Relaxed structures from a DFT study of an adlayer of MoCp on Mo(110)

They can include metastable forms and reference structures, such as a clean host or a free molecule. Learned potentials proposed many of the starting structures, and made any amorphous part.

A slab (C15H15Mo67), relaxed in rev-vdW-DF2 with the first 32 atoms held:
97
Lattice="10.9074 0 0 -3.6358 10.2836 0 0 0 27.5" pbc="T T F"
Mo 0 0 6
Mo 2.727 0 6
Mo 5.454 0 6
Mo 8.181 0 6
Mo -0.909 2.571 6
Mo 1.818 2.571 6
Mo 4.545 2.571 6
Mo 7.272 2.571 6
Mo -1.818 5.142 6
Mo 0.909 5.142 6
Mo 3.636 5.142 6
Mo 6.363 5.142 6
Mo -2.727 7.713 6
Mo 0 7.713 6
Mo 2.727 7.713 6
Mo 5.454 7.713 6
Mo 0.909 1.285 8.226
Mo 3.636 1.285 8.226
Mo 6.363 1.285 8.226
Mo 9.089 1.285 8.226
Mo 0 3.856 8.226
Mo 2.727 3.856 8.226
Mo 5.454 3.856 8.226
Mo 8.181 3.856 8.226
Mo -0.909 6.427 8.226
Mo 1.818 6.427 8.226
Mo 4.545 6.427 8.226
Mo 7.272 6.427 8.226
Mo -1.818 8.998 8.226
Mo 0.909 8.998 8.226
Mo 3.636 8.998 8.226
Mo 6.363 8.998 8.226
Mo -0.909 2.57 10.444
Mo 7.245 2.566 10.444
Mo 6.368 5.136 10.448
Mo -1.823 5.167 10.446
Mo 0.909 5.157 10.447
Mo -0.899 10.276 10.441
Mo 4.529 10.277 10.446
Mo 1.841 2.555 10.474
Mo 4.547 2.561 10.482
Mo 3.655 5.134 10.467
Mo -2.717 7.713 10.482
Mo 0.004 7.744 10.453
Mo 2.732 7.708 10.462
Mo 5.466 7.696 10.467
Mo -3.613 10.266 10.474
Mo 1.788 10.267 10.452
Mo 6.416 1.242 12.649
Mo 0.882 1.302 12.611
Mo 2.689 3.915 12.606
Mo 8.146 3.876 12.589
Mo 1.834 6.41 12.613
Mo 4.546 6.425 12.599
Mo 0.91 8.994 12.585
Mo 3.655 8.986 12.613
Mo 6.295 9.012 12.607
Mo 3.673 1.272 12.714
Mo 9.113 1.252 12.675
Mo 0.036 3.842 12.678
Mo -0.853 6.384 12.654
Mo -1.796 8.961 12.715
Mo 5.438 3.866 12.774
Mo 7.255 6.434 12.772
C 3.81 3.13 14.494
C 7.413 8.211 14.491
Mo 7.222 2.605 14.56
Mo 9.03 5.164 14.562
Mo 9.868 2.654 14.744
H 2.915 3.813 14.678
H 6.479 8.839 14.677
C 3.625 1.735 14.954
C -2.231 8.832 14.957
H 2.637 1.278 15.064
C 5.09 3.621 15.139
C 7.356 6.84 15.134
H -2.115 9.912 15.074
H 5.127 4.651 15.504
H 6.39 6.471 15.489
C 4.704 1.394 15.797
C -1.57 7.916 15.806
C 5.548 2.515 16.003
C -2.367 6.76 16.011
H 4.811 0.436 16.309
H -0.632 8.122 16.324
H -0.027 0.275 16.445
H 1.516 2.509 16.482
C -0.373 1.294 16.594
C 0.438 2.468 16.613
C 9.184 1.683 16.837
H 8.338 1.004 16.934
H 6.125 2.652 16.927
C -0.409 3.587 16.866
H 8.589 6.165 16.931
C 9.162 3.101 17.02
H -0.077 4.617 16.992
H 8.297 3.695 17.311

A slab (C15H15Mo67), relaxed in rev-vdW-DF2 with the first 32 atoms held:
97
Lattice="10.9074 0 0 -3.6358 10.2836 0 0 0 27.5" pbc="T T F"
Mo 0 0 6
Mo 2.727 0 6
Mo 5.454 0 6
Mo 8.181 0 6
Mo -0.909 2.571 6
Mo 1.818 2.571 6
Mo 4.545 2.571 6
Mo 7.272 2.571 6
Mo -1.818 5.142 6
Mo 0.909 5.142 6
Mo 3.636 5.142 6
Mo 6.363 5.142 6
Mo -2.727 7.713 6
Mo 0 7.713 6
Mo 2.727 7.713 6
Mo 5.454 7.713 6
Mo 0.909 1.285 8.226
Mo 3.636 1.285 8.226
Mo 6.363 1.285 8.226
Mo 9.089 1.285 8.226
Mo 0 3.856 8.226
Mo 2.727 3.856 8.226
Mo 5.454 3.856 8.226
Mo 8.181 3.856 8.226
Mo -0.909 6.427 8.226
Mo 1.818 6.427 8.226
Mo 4.545 6.427 8.226
Mo 7.272 6.427 8.226
Mo -1.818 8.998 8.226
Mo 0.909 8.998 8.226
Mo 3.636 8.998 8.226
Mo 6.363 8.998 8.226
Mo 9.994 2.57 10.445
Mo 6.383 5.14 10.448
Mo -1.814 5.168 10.437
Mo 0.011 7.743 10.444
Mo -0.925 10.266 10.417
Mo 8.145 0.009 10.469
Mo 4.554 2.548 10.487
Mo 1.827 2.562 10.459
Mo 7.238 2.551 10.483
Mo 3.661 5.122 10.476
Mo 0.925 5.15 10.452
Mo -2.719 7.712 10.482
Mo 2.74 7.705 10.459
Mo 5.468 7.697 10.468
Mo -3.631 10.268 10.469
Mo 1.797 10.275 10.467
Mo 3.603 1.219 12.587
Mo 0.878 1.318 12.607
Mo 2.743 3.892 12.638
Mo 8.2 3.912 12.578
Mo -0.829 6.401 12.635
Mo 1.859 6.398 12.62
Mo 4.563 6.432 12.605
Mo 0.928 8.948 12.568
Mo 3.636 8.98 12.613
Mo 6.291 9.021 12.602
Mo 9.101 1.268 12.681
Mo 0.07 3.855 12.668
Mo -1.802 8.973 12.694
Mo 6.362 1.238 12.822
Mo 5.484 3.909 12.788
Mo 7.282 6.444 12.772
C 4.076 3.083 14.441
C 7.442 8.24 14.476
C 4.375 1.605 14.574
Mo 7.374 2.739 14.641
Mo -1.809 5.22 14.557
H 3.501 0.904 14.726
Mo -0.945 2.687 14.741
H 6.489 8.842 14.659
H 3.046 3.419 14.765
C -2.221 8.895 14.947
C 7.413 6.87 15.127
H -2.123 9.98 15.053
C 5.187 3.738 15.228
C 5.492 1.442 15.5
H 6.456 6.491 15.495
H 5.077 4.768 15.568
C -1.538 7.998 15.796
H 5.719 0.482 15.965
C -2.301 6.82 15.997
C 5.792 2.725 16.086
H 10.597 0.089 16.31
H 1.605 2.004 16.348
H -0.607 8.227 16.316
C 10.443 1.146 16.506
C 0.543 2.152 16.537
C 9.193 1.762 16.814
C -0.076 3.394 16.866
H 8.676 6.226 16.917
H 8.249 1.235 16.95
H 0.432 4.348 16.984
H 6.169 2.895 17.099
C 9.436 3.152 17.054
H 8.701 3.874 17.405

A slab (C20H20Mo68), relaxed in rev-vdW-DF2 with the first 32 atoms held:
108
Lattice="10.9074 0 0 -3.6358 10.2836 0 0 0 27.5" pbc="T T F"
Mo 0 0 6
Mo 2.727 0 6
Mo 5.454 0 6
Mo 8.181 0 6
Mo -0.909 2.571 6
Mo 1.818 2.571 6
Mo 4.545 2.571 6
Mo 7.272 2.571 6
Mo -1.818 5.142 6
Mo 0.909 5.142 6
Mo 3.636 5.142 6
Mo 6.363 5.142 6
Mo -2.727 7.713 6
Mo 0 7.713 6
Mo 2.727 7.713 6
Mo 5.454 7.713 6
Mo 0.909 1.285 8.226
Mo 3.636 1.285 8.226
Mo 6.363 1.285 8.226
Mo 9.089 1.285 8.226
Mo 0 3.856 8.226
Mo 2.727 3.856 8.226
Mo 5.454 3.856 8.226
Mo 8.181 3.856 8.226
Mo -0.909 6.427 8.226
Mo 1.818 6.427 8.226
Mo 4.545 6.427 8.226
Mo 7.272 6.427 8.226
Mo -1.818 8.998 8.226
Mo 0.909 8.998 8.226
Mo 3.636 8.998 8.226
Mo 6.363 8.998 8.226
Mo -0.884 2.583 10.449
Mo 1.823 2.567 10.43
Mo 4.53 2.55 10.45
Mo 7.261 2.562 10.44
Mo 0.004 7.707 10.434
Mo 5.444 7.705 10.441
Mo 0.006 0.003 10.453
Mo 8.163 0.005 10.452
Mo -1.813 5.145 10.455
Mo 0.925 5.134 10.489
Mo 3.638 5.135 10.481
Mo 6.346 5.147 10.452
Mo -2.701 7.726 10.451
Mo 2.711 7.692 10.45
Mo -0.892 10.275 10.487
Mo 1.821 10.275 10.481
Mo 3.622 1.342 12.599
Mo 9.081 1.306 12.628
Mo 8.196 3.812 12.649
Mo -0.042 3.865 12.647
Mo 1.797 6.482 12.606
Mo 7.262 6.454 12.629
Mo -1.863 9.002 12.645
Mo 3.705 8.968 12.65
Mo 0.903 1.323 12.654
Mo 2.757 3.85 12.71
Mo 5.521 3.828 12.653
Mo -0.917 6.453 12.664
Mo 0.935 8.989 12.715
Mo 6.382 8.956 12.652
Mo 6.363 1.26 12.758
Mo 4.544 6.401 12.755
C 4.75 0.528 14.494
C 2.931 5.664 14.495
Mo 8.163 0.003 14.558
Mo 10.794 0.07 14.647
Mo 6.346 5.151 14.566
H 3.843 1.199 14.669
Mo 8.949 5.184 14.655
H 2.006 6.308 14.678
H 1.878 3.7 15.009
C 2.815 4.272 14.991
H 0.012 8.885 15.037
C 0.967 9.421 14.988
C 6.021 1.046 15.132
C 4.193 6.205 15.132
H 6.078 2.102 15.403
H 4.239 7.265 15.391
C 3.867 4.019 15.896
H -2.248 8.016 15.874
C 2.022 9.144 15.884
H 9.495 2.52 15.973
C 6.478 0 16.056
C 4.662 5.178 16.069
C -2.736 8.916 16.241
H 2.551 0.151 16.252
C 9.339 3.541 16.314
H 0.507 4.405 16.346
H 2.126 8.212 16.443
C -2.13 10.194 16.424
H 3.986 3.091 16.458
C -0.563 4.535 16.487
C 8.075 4.137 16.619
H 6.07 8.213 16.605
C 6.795 9.025 16.602
H 7.124 3.603 16.681
C 0.504 0.818 16.852
C -1.2 5.751 16.863
C 10.18 0.099 16.974
H 7.061 0.185 16.965
H 5.234 5.384 16.981
C 8.303 5.507 16.963
H 0.647 1.873 17.073
H -0.704 6.697 17.068
H 7.561 6.225 17.306
H 9.256 0.501 17.384

A slab (C20H20Mo68), relaxed in rev-vdW-DF2 with the first 32 atoms held:
108
Lattice="10.9074 0 0 -3.6358 10.2836 0 0 0 27.5" pbc="T T F"
Mo 0 0 6
Mo 2.727 0 6
Mo 5.454 0 6
Mo 8.181 0 6
Mo -0.909 2.571 6
Mo 1.818 2.571 6
Mo 4.545 2.571 6
Mo 7.272 2.571 6
Mo -1.818 5.142 6
Mo 0.909 5.142 6
Mo 3.636 5.142 6
Mo 6.363 5.142 6
Mo -2.727 7.713 6
Mo 0 7.713 6
Mo 2.727 7.713 6
Mo 5.454 7.713 6
Mo 0.909 1.285 8.226
Mo 3.636 1.285 8.226
Mo 6.363 1.285 8.226
Mo 9.089 1.285 8.226
Mo 0 3.856 8.226
Mo 2.727 3.856 8.226
Mo 5.454 3.856 8.226
Mo 8.181 3.856 8.226
Mo -0.909 6.427 8.226
Mo 1.818 6.427 8.226
Mo 4.545 6.427 8.226
Mo 7.272 6.427 8.226
Mo -1.818 8.998 8.226
Mo 0.909 8.998 8.226
Mo 3.636 8.998 8.226
Mo 6.363 8.998 8.226
Mo 2.746 0.011 10.434
Mo 7.247 2.563 10.437
Mo 2.744 7.702 10.45
Mo 1.798 10.268 10.439
Mo 4.551 10.282 10.43
Mo -0.909 2.574 10.453
Mo 1.833 2.564 10.47
Mo 4.546 2.56 10.475
Mo 3.647 5.123 10.459
Mo 6.367 5.129 10.451
Mo -1.818 5.177 10.483
Mo 0.877 5.163 10.454
Mo -2.7 7.71 10.486
Mo -0.003 7.73 10.47
Mo 5.489 7.702 10.467
Mo -3.617 10.278 10.465
Mo 0.865 1.297 12.618
Mo 6.399 1.252 12.622
Mo 8.134 3.814 12.583
Mo 2.69 3.871 12.585
Mo 1.795 6.394 12.627
Mo -1.749 9.05 12.607
Mo 0.996 8.988 12.647
Mo 3.677 8.984 12.62
Mo 6.369 8.975 12.623
Mo 9.108 1.213 12.662
Mo 3.671 1.268 12.71
Mo 0.015 3.843 12.674
Mo 4.548 6.397 12.674
Mo 5.433 3.841 12.771
Mo -0.902 6.434 12.827
Mo 7.226 6.381 12.797
C 7.531 7.964 14.444
C 3.801 3.14 14.479
Mo 2.811 7.596 14.515
Mo 7.2 2.547 14.566
H 2.935 3.866 14.645
C -1.88 8.148 14.576
Mo 8.948 4.953 14.659
H -1.485 9.204 14.72
Mo 9.873 2.547 14.754
H 6.891 8.84 14.762
C 3.568 1.768 14.981
H 2.573 1.32 15.059
C 5.095 3.608 15.112
C 7.265 6.697 15.223
H 5.164 4.644 15.442
H 6.252 6.454 15.539
C -1.378 7.149 15.513
C 4.614 1.428 15.854
C 5.516 2.512 16.01
H -0.391 7.224 15.962
C 8.408 6.453 16.094
H 1.629 3.021 16.264
H 3.238 10.102 16.286
H 0.643 0.498 16.367
H 4.666 0.503 16.423
H 5.282 8.36 16.352
C 0.086 1.415 16.549
C 0.604 2.74 16.485
C 4.231 8.108 16.469
C 3.152 9.031 16.452
C 3.695 6.804 16.644
C 1.94 8.301 16.623
H 4.258 5.879 16.736
C 2.277 6.918 16.739
H 0.94 8.72 16.684
C -0.459 3.644 16.794
C 9.615 1.49 16.905
H 6.092 2.66 16.933
H -0.353 4.72 16.93
H 1.586 6.092 16.893
H 8.948 0.645 17.059
C 9.277 2.865 17.075
H 8.357 6.051 17.11
H 8.331 3.256 17.443

A slab (C20H20Mo68), relaxed in rev-vdW-DF2 with the first 32 atoms held:
108
Lattice="10.9074 0 0 -3.6358 10.2836 0 0 0 27.5" pbc="T T F"
Mo 0 0 6
Mo 2.727 0 6
Mo 5.454 0 6
Mo 8.181 0 6
Mo -0.909 2.571 6
Mo 1.818 2.571 6
Mo 4.545 2.571 6
Mo 7.272 2.571 6
Mo -1.818 5.142 6
Mo 0.909 5.142 6
Mo 3.636 5.142 6
Mo 6.363 5.142 6
Mo -2.727 7.713 6
Mo 0 7.713 6
Mo 2.727 7.713 6
Mo 5.454 7.713 6
Mo 0.909 1.285 8.226
Mo 3.636 1.285 8.226
Mo 6.363 1.285 8.226
Mo 9.089 1.285 8.226
Mo 0 3.856 8.226
Mo 2.727 3.856 8.226
Mo 5.454 3.856 8.226
Mo 8.181 3.856 8.226
Mo -0.909 6.427 8.226
Mo 1.818 6.427 8.226
Mo 4.545 6.427 8.226
Mo 7.272 6.427 8.226
Mo -1.818 8.998 8.226
Mo 0.909 8.998 8.226
Mo 3.636 8.998 8.226
Mo 6.363 8.998 8.226
Mo -0.883 2.584 10.449
Mo 1.823 2.568 10.43
Mo 4.531 2.551 10.45
Mo 7.261 2.562 10.44
Mo 0.004 7.707 10.434
Mo 5.444 7.705 10.441
Mo 0.007 0.003 10.452
Mo 8.164 0.006 10.452
Mo -1.813 5.145 10.455
Mo 0.926 5.134 10.489
Mo 3.639 5.136 10.481
Mo 6.346 5.148 10.452
Mo -2.7 7.726 10.451
Mo 2.712 7.692 10.451
Mo -0.891 10.275 10.487
Mo 1.822 10.276 10.481
Mo 3.623 1.343 12.598
Mo 9.083 1.306 12.628
Mo 8.197 3.812 12.648
Mo -0.04 3.865 12.647
Mo 1.798 6.483 12.606
Mo 7.263 6.454 12.629
Mo -1.861 9.003 12.645
Mo 0.904 1.323 12.654
Mo 5.522 3.829 12.653
Mo 2.759 3.85 12.71
Mo -0.916 6.453 12.664
Mo 0.936 8.989 12.715
Mo 3.706 8.969 12.65
Mo 6.383 8.956 12.652
Mo 6.364 1.26 12.758
Mo 4.545 6.402 12.754
C 4.754 0.533 14.493
C 2.935 5.665 14.494
Mo 8.166 0.004 14.557
Mo 10.799 0.069 14.646
Mo 6.348 5.153 14.566
H 3.847 1.203 14.668
Mo 8.951 5.181 14.655
H 2.008 6.306 14.678
H 1.89 3.697 15.007
C 2.824 4.273 14.991
H 0.016 8.889 15.038
C 0.972 9.425 14.988
C 6.025 1.051 15.131
C 4.195 6.21 15.132
H 6.084 2.107 15.401
H 4.241 7.271 15.388
C 3.877 4.024 15.897
H -2.206 8.03 15.866
C 2.027 9.148 15.884
H 9.473 2.511 15.974
C 6.481 0.005 16.056
C 4.667 5.187 16.07
H 2.566 0.179 16.24
C -2.702 8.925 16.234
C 9.331 3.534 16.314
H 0.508 4.374 16.334
H 2.133 8.216 16.442
C -2.111 10.21 16.416
H 3.999 3.097 16.46
C -0.559 4.517 16.48
C 8.076 4.145 16.625
H 6.113 8.199 16.605
C 6.829 9.018 16.602
H 7.119 3.623 16.692
C 0.514 0.822 16.849
C -1.18 5.74 16.858
C 10.2 0.089 16.976
H 7.066 0.19 16.964
H 5.239 5.396 16.982
C 8.321 5.513 16.966
H 0.646 1.878 17.07
H -0.672 6.681 17.059
H 7.589 6.24 17.31
H 9.273 0.48 17.39

A slab (C20H20Mo68), relaxed in rev-vdW-DF2 with the first 32 atoms held:
108
Lattice="10.9074 0 0 -3.6358 10.2836 0 0 0 27.5" pbc="T T F"
Mo 0 0 6
Mo 2.727 0 6
Mo 5.454 0 6
Mo 8.181 0 6
Mo -0.909 2.571 6
Mo 1.818 2.571 6
Mo 4.545 2.571 6
Mo 7.272 2.571 6
Mo -1.818 5.142 6
Mo 0.909 5.142 6
Mo 3.636 5.142 6
Mo 6.363 5.142 6
Mo -2.727 7.713 6
Mo 0 7.713 6
Mo 2.727 7.713 6
Mo 5.454 7.713 6
Mo 0.909 1.285 8.226
Mo 3.636 1.285 8.226
Mo 6.363 1.285 8.226
Mo 9.089 1.285 8.226
Mo 0 3.856 8.226
Mo 2.727 3.856 8.226
Mo 5.454 3.856 8.226
Mo 8.181 3.856 8.226
Mo -0.909 6.427 8.226
Mo 1.818 6.427 8.226
Mo 4.545 6.427 8.226
Mo 7.272 6.427 8.226
Mo -1.818 8.998 8.226
Mo 0.909 8.998 8.226
Mo 3.636 8.998 8.226
Mo 6.363 8.998 8.226
Mo 4.53 2.55 10.449
Mo -0.885 2.583 10.449
Mo 1.822 2.567 10.43
Mo 7.26 2.561 10.441
Mo 0.003 7.706 10.435
Mo 5.443 7.704 10.441
Mo 0.005 0.003 10.452
Mo 8.163 0.005 10.452
Mo -1.814 5.144 10.455
Mo 0.924 5.133 10.489
Mo 3.637 5.135 10.481
Mo 6.345 5.147 10.453
Mo -2.701 7.725 10.452
Mo 2.71 7.691 10.45
Mo -0.892 10.274 10.487
Mo 1.82 10.275 10.482
Mo 3.621 1.343 12.597
Mo 9.08 1.304 12.63
Mo 8.194 3.809 12.649
Mo -0.042 3.863 12.648
Mo 1.794 6.482 12.606
Mo 7.261 6.452 12.63
Mo -1.863 9.001 12.644
Mo 3.703 8.967 12.649
Mo 0.902 1.321 12.654
Mo 2.755 3.849 12.709
Mo 5.519 3.827 12.653
Mo -0.92 6.449 12.666
Mo 0.932 8.988 12.716
Mo 6.38 8.954 12.651
Mo 6.361 1.258 12.758
Mo 4.542 6.4 12.754
C 4.746 0.535 14.494
C 2.928 5.663 14.494
Mo 8.16 0 14.557
Mo 10.796 0.062 14.646
Mo 6.342 5.149 14.567
H 3.843 1.211 14.667
Mo 8.946 5.17 14.656
H 2.002 6.306 14.676
H 1.877 3.698 15.006
C 2.813 4.272 14.991
H -0.007 8.902 15.041
C 0.953 9.429 14.988
C 6.019 1.045 15.132
C 4.189 6.206 15.132
H 6.083 2.1 15.406
H 4.235 7.266 15.39
H -2.136 8.053 15.841
C 3.864 4.02 15.896
C 2.007 9.143 15.881
H 9.417 2.491 15.984
C 4.658 5.18 16.07
C 2.835 10.277 16.053
C -2.668 8.925 16.216
H 2.544 0.237 16.268
C 9.294 3.518 16.321
H 0.487 4.318 16.339
H 2.107 8.209 16.438
C -2.125 10.227 16.429
H 3.984 3.092 16.46
C -0.577 4.482 16.484
H 6.17 8.117 16.54
C 8.051 4.155 16.629
C 6.857 8.961 16.569
H 7.085 3.651 16.7
C 0.463 0.792 16.868
C -1.174 5.718 16.861
C 10.174 0.013 16.965
H 7.052 0.174 16.964
H 5.227 5.389 16.983
C 8.323 5.518 16.969
H 0.554 1.848 17.112
H -0.648 6.649 17.059
H 7.605 6.26 17.31
H 9.23 0.361 17.38

A slab (C25H25Mo69), relaxed in rev-vdW-DF2 with the first 32 atoms held:
119
Lattice="10.9074 0 0 -3.6358 10.2836 0 0 0 27.5" pbc="T T F"
Mo 0 0 6
Mo 2.727 0 6
Mo 5.454 0 6
Mo 8.181 0 6
Mo -0.909 2.571 6
Mo 1.818 2.571 6
Mo 4.545 2.571 6
Mo 7.272 2.571 6
Mo -1.818 5.142 6
Mo 0.909 5.142 6
Mo 3.636 5.142 6
Mo 6.363 5.142 6
Mo -2.727 7.713 6
Mo 0 7.713 6
Mo 2.727 7.713 6
Mo 5.454 7.713 6
Mo 0.909 1.285 8.226
Mo 3.636 1.285 8.226
Mo 6.363 1.285 8.226
Mo 9.089 1.285 8.226
Mo 0 3.856 8.226
Mo 2.727 3.856 8.226
Mo 5.454 3.856 8.226
Mo 8.181 3.856 8.226
Mo -0.909 6.427 8.226
Mo 1.818 6.427 8.226
Mo 4.545 6.427 8.226
Mo 7.272 6.427 8.226
Mo -1.818 8.998 8.226
Mo 0.909 8.998 8.226
Mo 3.636 8.998 8.226
Mo 6.363 8.998 8.226
Mo 2.734 0.025 10.43
Mo 6.337 5.13 10.445
Mo -2.72 7.719 10.425
Mo -3.624 10.272 10.407
Mo 1.807 2.581 10.491
Mo 4.52 2.589 10.455
Mo 7.245 2.587 10.476
Mo 10.001 2.557 10.46
Mo -1.809 5.141 10.486
Mo 0.918 5.14 10.496
Mo 3.659 5.117 10.456
Mo -0.002 7.712 10.464
Mo 2.744 7.693 10.479
Mo 5.444 7.713 10.478
Mo 1.827 10.281 10.467
Mo 4.559 10.282 10.459
Mo 6.394 1.26 12.539
Mo 9.087 1.28 12.576
Mo 8.163 3.852 12.615
Mo 1.822 6.438 12.584
Mo 7.293 6.453 12.624
Mo -1.817 9.012 12.562
Mo 0.92 9.019 12.605
Mo 0.849 1.215 12.662
Mo 3.624 1.27 12.674
Mo 0.009 3.83 12.711
Mo 2.72 3.83 12.713
Mo 4.523 6.353 12.687
Mo 3.657 8.967 12.742
Mo 6.368 9.01 12.656
Mo 5.434 3.859 12.766
Mo -0.92 6.504 12.753
H -0.854 4.322 14.424
H 4.81 2.906 14.512
H 2.805 9.516 14.558
H -0.017 6.325 14.692
Mo 5.423 7.668 14.742
Mo -0.907 10.215 14.668
Mo 1.734 2.363 14.827
Mo 6.669 5.325 14.783
Mo -2.667 7.883 14.783
H 9.66 1.803 15.136
C -0.091 3.715 15.051
C 5.452 3.539 15.204
C 3.595 9.001 15.199
H 5.408 0.946 15.329
H 7.373 2.378 15.32
C -0.865 6.778 15.277
H 8.696 0.359 15.601
C -0.467 2.421 15.57
H 2.574 7.059 15.649
C 6.735 3.153 15.74
H 8.867 4.982 15.92
H 1.327 5.256 15.911
C 3.366 7.764 15.891
C -0.732 8.076 15.927
H 0.196 8.674 15.869
C 4.676 9.667 15.864
C 0.866 4.276 15.976
H 3.903 4.954 15.993
C -1.924 6.062 15.974
C 4.726 0.722 16.142
H 3.425 2.495 16.137
C 4.897 4.53 16.094
C 3.448 1.396 16.377
C 0.281 2.168 16.74
C 6.958 3.906 16.91
C 4.335 7.653 16.919
C 5.16 8.818 16.887
C 1.1 3.315 16.981
C -2.432 6.928 17.003
C -1.718 8.137 16.979
C 5.845 4.753 17.126
H 0.238 1.259 17.333
C 1.41 10.243 17.272
H 2.307 9.64 17.398
H 7.852 3.863 17.532
H 5.997 9.027 17.549
H 4.407 6.842 17.634
H -1.87 8.985 17.639
C 3.051 0.966 17.713
H 7.662 6.692 17.683
H 1.826 3.418 17.785
H 5.744 5.435 17.966
C 4.013 0.111 18.228
H 2.148 1.263 18.237
H 0.333 9.9 19.198

A slab (C25H25Mo69), relaxed in rev-vdW-DF2 with the first 32 atoms held:
119
Lattice="10.9074 0 0 -3.6358 10.2836 0 0 0 27.5" pbc="T T F"
Mo 0 0 6
Mo 2.727 0 6
Mo 5.454 0 6
Mo 8.181 0 6
Mo -0.909 2.571 6
Mo 1.818 2.571 6
Mo 4.545 2.571 6
Mo 7.272 2.571 6
Mo -1.818 5.142 6
Mo 0.909 5.142 6
Mo 3.636 5.142 6
Mo 6.363 5.142 6
Mo -2.727 7.713 6
Mo 0 7.713 6
Mo 2.727 7.713 6
Mo 5.454 7.713 6
Mo 0.909 1.285 8.226
Mo 3.636 1.285 8.226
Mo 6.363 1.285 8.226
Mo 9.089 1.285 8.226
Mo 0 3.856 8.226
Mo 2.727 3.856 8.226
Mo 5.454 3.856 8.226
Mo 8.181 3.856 8.226
Mo -0.909 6.427 8.226
Mo 1.818 6.427 8.226
Mo 4.545 6.427 8.226
Mo 7.272 6.427 8.226
Mo -1.818 8.998 8.226
Mo 0.909 8.998 8.226
Mo 3.636 8.998 8.226
Mo 6.363 8.998 8.226
Mo 2.731 0.009 10.442
Mo 1.846 2.565 10.442
Mo 6.358 5.139 10.432
Mo 3.65 5.163 10.45
Mo 8.154 7.699 10.445
Mo 5.452 0.011 10.459
Mo -0.893 2.563 10.472
Mo 4.554 2.607 10.462
Mo 7.277 2.57 10.472
Mo 0.911 5.145 10.469
Mo 9.065 5.157 10.473
Mo 0.001 7.714 10.478
Mo 2.721 7.729 10.458
Mo 5.476 7.684 10.474
Mo 4.555 10.271 10.483
Mo 7.259 10.276 10.471
Mo 8.186 3.823 12.548
Mo 4.521 6.431 12.536
Mo 3.669 1.253 12.646
Mo 6.34 1.296 12.636
Mo -0.027 3.872 12.585
Mo -0.957 6.419 12.633
Mo 3.638 9.019 12.575
Mo 0.931 1.311 12.695
Mo 2.733 3.821 12.664
Mo 5.433 3.837 12.661
Mo 1.777 6.39 12.678
Mo -1.81 9.017 12.658
Mo 0.883 8.99 12.718
Mo 6.359 8.975 12.7
Mo 9.106 1.263 12.756
Mo 7.261 6.443 12.756
H 1.626 8.162 14.341
H 2.695 5.631 14.351
H 6.455 5.553 14.422
H 8.184 1.814 14.536
Mo 1.822 2.671 14.699
Mo 10.859 0.091 14.794
H 0.076 4.483 14.794
Mo -2.497 7.89 14.845
Mo 4.341 2.455 14.855
Mo -0.707 10.222 14.851
C 0.891 8.801 14.999
C 1.88 5.757 15.144
C 8.963 1.284 15.191
C 7.071 6.175 15.158
H 8.925 4.924 15.334
C 0.91 4.72 15.505
H -0.441 7.104 15.458
H 4.384 9.554 15.528
H 5.939 0.097 15.688
H 4.821 5.357 15.679
C 8.303 5.715 15.747
C -0.256 8.173 15.679
C 8.756 0.011 15.834
H -0.656 3.009 15.8
H 7.003 3.702 15.913
H 5.564 7.659 15.904
C 1.39 9.826 15.874
C 9.97 1.976 15.952
C 6.528 7.179 16.037
C 4.863 4.373 16.124
C 5.995 3.517 16.263
C 2.228 6.432 16.32
H 3.018 7.18 16.409
C 3.753 3.735 16.749
H 2.783 4.171 16.948
C 0.602 4.93 16.896
C 8.502 6.427 16.95
C 6.018 10.208 16.931
C 10.411 1.119 16.998
C 5.581 2.356 16.96
C -0.38 8.831 16.963
C 7.431 7.328 17.125
C 0.612 9.8 17.07
H 6.235 1.529 17.228
C 4.2 2.497 17.271
C 1.425 5.946 17.385
H -0.15 4.386 17.468
H -1.535 6.338 17.593
H 6.082 9.382 17.627
H 0.274 1.351 17.732
H -1.116 8.608 17.729
H 3.567 1.833 17.847
H 4.41 0.13 17.949
H 7.336 8.004 17.969
H 1.475 6.285 18.42
